Relaxed surfaces of Sr2LaAu3 (Cmmm)

Miller indices refer to the conventional cell with roughly a = 5.4 Å, b = 16.0 Å, c = 3.8 Å. A slab's termination, or an adsorbate's site, needn't be the most stable one. Unless it was free, the lattice is the bulk crystal's, which may come from another functional.

A (010) slab (3 Au, 1 La and 2 Sr atoms), relaxed in RPBE:
6
Lattice="3.8705 0 0 0 5.4594 0 0 0 21.223" pbc="T T F"
Sr 0 0 7.822
Au 1.935 2.73 8.158
Au 1.935 0 10.612
La 0 2.73 10.612
Au 1.935 2.73 13.065
Sr 0 0 13.401

A (010) slab with N added as an adsorbate (6 Au, 2 La, 1 N and 4 Sr atoms), relaxed in RPBE with the first 8 atoms held:
13
Lattice="3.8705 5.4594 0 -3.8705 5.4594 0 0 0 21.223" pbc="T T F"
Sr 0 0 6.572
Sr 0 5.459 6.572
Au -1.935 2.73 6.908
Au 1.935 2.73 6.908
La 0 2.73 9.362
Au -1.935 5.459 9.362
Au 1.935 5.459 9.362
La 0 8.189 9.362
N 0.028 2.73 11.614
Au -1.736 8.189 11.956
Sr -0.449 5.013 12.283
Sr 3.422 5.906 12.283
Au 0.942 8.189 12.333

A (010) slab with N added as an adsorbate (6 Au, 2 La, 1 N and 4 Sr atoms), relaxed in RPBE with the first 8 atoms held:
13
Lattice="3.8705 5.4594 0 -3.8705 5.4594 0 0 0 21.223" pbc="T T F"
Sr 0 0 6.572
Sr 0 5.459 6.572
Au -1.935 2.73 6.908
Au 1.935 2.73 6.908
La 0 2.73 9.362
Au -1.935 5.459 9.362
Au 1.935 5.459 9.362
La 0 8.189 9.362
N 0 2.73 11.648
Au -1.454 8.189 12.004
Au 1.454 8.189 12.004
Sr 0 0.353 12.209
Sr 0 5.107 12.209

A (010) slab (6 Au, 2 La and 4 Sr atoms), relaxed in RPBE with the first 8 atoms held:
12
Lattice="3.8705 5.4594 0 -3.8705 5.4594 0 0 0 21.223" pbc="T T F"
Sr 0 0 6.572
Sr 0 5.459 6.572
Au -1.935 2.73 6.908
Au 1.935 2.73 6.908
La 0 2.73 9.362
Au -1.935 5.459 9.362
Au 1.935 5.459 9.362
La 0 8.189 9.362
Au -1.926 2.73 11.803
Au 1.925 2.73 11.804
Sr -0.002 5.464 12.162
Sr -0.002 10.914 12.162
